Relaxed structures: Im-3m Li(110) on I41/amd Sn(100)

13 cells of Li(110) on 6 of Sn(100), with [1-1-2] along [01-2]; the film is strained by +2.0% and −1.4% in the plane and +0.0% along its normal. The learned potential PET-MAD placed the film on the substrate, for up to three pairs of terminations. DFT then relaxed up to 6 Å on each side of the interface, with the rest of the substrate held and the rest of the film rigid, and the same atoms of each slab alone.

The interface (Li65Sn48), relaxed in r2SCAN+rVV10:
113
Lattice="6.3705 5.8365 0 -6.3705 11.6729 0 0 0 33.6" pbc="T T F"
Sn -0.438 2.922 6.527
Sn 2.747 2.922 6.527
Sn -3.623 8.759 6.527
Sn -0.438 8.759 6.527
Sn 2.747 8.759 6.527
Sn -0.438 14.595 6.527
Sn -0.439 5.84 6.566
Sn 2.746 5.84 6.566
Sn 5.931 5.84 6.566
Sn -3.624 11.677 6.566
Sn -0.439 11.677 6.566
Sn 2.746 11.677 6.566
Sn 1.422 2.917 9.267
Sn -2.237 5.835 9.285
Sn 0.949 5.835 9.285
Sn 4.134 5.835 9.285
Sn -1.763 8.753 9.267
Sn 1.422 8.753 9.267
Sn 4.608 8.753 9.267
Sn -5.422 11.671 9.285
Sn -2.237 11.671 9.285
Sn 0.949 11.671 9.285
Sn -1.763 14.589 9.267
Sn 1.422 14.589 9.267
Sn -0.783 2.91 12.153
Sn 2.405 2.91 12.203
Sn -0.016 5.829 12.184
Sn 3.155 5.829 12.227
Sn -0.785 8.758 12.227
Sn 2.413 8.76 12.197
Sn 3.159 11.681 12.197
Sn -3.969 8.763 12.261
Sn -3.199 11.67 12.285
Sn -0.005 11.67 12.256
Sn -0.801 14.588 12.254
Sn -0.011 17.494 12.258
Sn -1.11 2.872 15.063
Sn 2.006 2.875 15.134
Sn 0.257 5.803 15.103
Sn -2.833 5.913 15.117
Sn 2.172 8.819 15.136
Sn 3.381 5.782 15.169
Sn -4.277 8.766 15.237
Sn -0.99 8.766 15.18
Sn -6.163 11.655 15.224
Sn 0.358 11.704 15.211
Sn -1.149 14.555 15.222
Sn -2.867 11.681 15.261
Li -2.181 4.214 17.297
Li 1.521 4.703 17.337
Li 0.103 1.992 17.396
Li 4.875 5.055 17.419
Li -0.854 6.902 17.396
Li 2.904 7.387 17.437
Li -2.58 9.302 17.442
Li 0.731 9.651 17.385
Li 2.185 12.387 17.436
Li -4.529 11.331 17.495
Li -1.126 11.932 17.528
Li -2.962 14.024 17.451
Li 0.399 14.571 17.528
Li -0.362 4.494 19.825
Li 1.646 2.286 19.926
Li 3.101 4.975 19.898
Li -2.383 6.696 19.922
Li 1.077 7.172 19.866
Li 4.582 7.657 19.894
Li -4.286 8.963 19.925
Li -0.893 9.39 19.918
Li 2.552 9.848 19.87
Li -2.821 11.674 19.93
Li 0.588 12.087 19.941
Li -1.331 14.386 19.933
Li 0.151 17.092 19.924
Li -0.12 2.019 22.324
Li -2.08 4.264 22.324
Li 1.35 4.713 22.324
Li 4.78 5.162 22.324
Li -0.61 6.958 22.324
Li 2.82 7.407 22.324
Li -2.571 9.203 22.324
Li 0.86 9.651 22.324
Li -4.531 11.447 22.324
Li -1.1 11.896 22.324
Li 2.33 12.345 22.324
Li -3.061 14.141 22.324
Li 0.37 14.59 22.324
Li 1.598 2.229 24.741
Li -0.362 4.473 24.741
Li 3.068 4.922 24.741
Li -2.323 6.718 24.741
Li 1.108 7.167 24.741
Li 4.538 7.616 24.741
Li -4.283 8.963 24.741
Li -0.853 9.412 24.741
Li 2.578 9.861 24.741
Li -2.813 11.657 24.741
Li 0.618 12.106 24.741
Li -1.343 14.35 24.741
Li 0.128 17.044 24.741
Li -0.121 2.018 27.104
Li -2.081 4.263 27.104
Li 1.349 4.712 27.104
Li 4.78 5.161 27.104
Li -0.611 6.957 27.104
Li 2.819 7.406 27.104
Li -2.571 9.201 27.104
Li 0.859 9.65 27.104
Li -4.531 11.446 27.104
Li -1.101 11.895 27.104
Li 2.329 12.344 27.104
Li -3.061 14.14 27.104
Li 0.369 14.589 27.104

The strained slab of Im-3m Li(110) alone (Li65), relaxed in r2SCAN+rVV10:
65
Lattice="6.3705 5.8365 0 -6.3705 11.6729 0 0 0 23.04" pbc="T T F"
Li -0.111 1.981 6.735
Li -2.075 4.221 6.736
Li -0.59 6.905 6.746
Li 2.821 7.36 6.748
Li -2.548 9.162 6.744
Li 0.863 9.613 6.745
Li -4.507 11.42 6.745
Li -3.043 14.121 6.739
Li 0.392 14.565 6.747
Li 1.365 4.658 6.753
Li 4.794 5.122 6.755
Li -1.082 11.875 6.753
Li 2.344 12.308 6.753
Li 1.607 2.229 9.105
Li -0.36 4.475 9.11
Li 3.065 4.932 9.119
Li -2.314 6.721 9.119
Li 1.108 7.179 9.121
Li 4.546 7.627 9.11
Li -4.274 8.964 9.12
Li -0.844 9.422 9.118
Li 2.584 9.862 9.113
Li -2.805 11.652 9.118
Li 0.629 12.108 9.118
Li -1.342 14.352 9.111
Li 0.135 17.043 9.115
Li -0.112 2.02 11.525
Li -2.073 4.265 11.525
Li 1.358 4.714 11.525
Li 4.788 5.163 11.525
Li -0.603 6.959 11.525
Li 2.828 7.407 11.525
Li -2.563 9.203 11.525
Li 0.868 9.652 11.525
Li -4.523 11.448 11.525
Li -1.093 11.897 11.525
Li 2.338 12.346 11.525
Li -3.053 14.142 11.525
Li 0.378 14.591 11.525
Li 1.606 2.229 13.942
Li -0.355 4.474 13.942
Li 3.076 4.923 13.942
Li -2.315 6.719 13.942
Li 1.115 7.168 13.942
Li 4.546 7.617 13.942
Li -4.275 8.964 13.942
Li -0.845 9.413 13.942
Li 2.586 9.862 13.942
Li -2.805 11.657 13.942
Li 0.625 12.106 13.942
Li -1.335 14.351 13.942
Li 0.135 17.045 13.942
Li -0.113 2.019 16.305
Li -2.073 4.264 16.305
Li 1.357 4.713 16.305
Li 4.787 5.162 16.305
Li -0.603 6.957 16.305
Li 2.827 7.406 16.305
Li -2.563 9.202 16.305
Li 0.867 9.651 16.305
Li -4.523 11.447 16.305
Li -1.093 11.896 16.305
Li 2.337 12.345 16.305
Li -3.053 14.141 16.305
Li 0.377 14.59 16.305
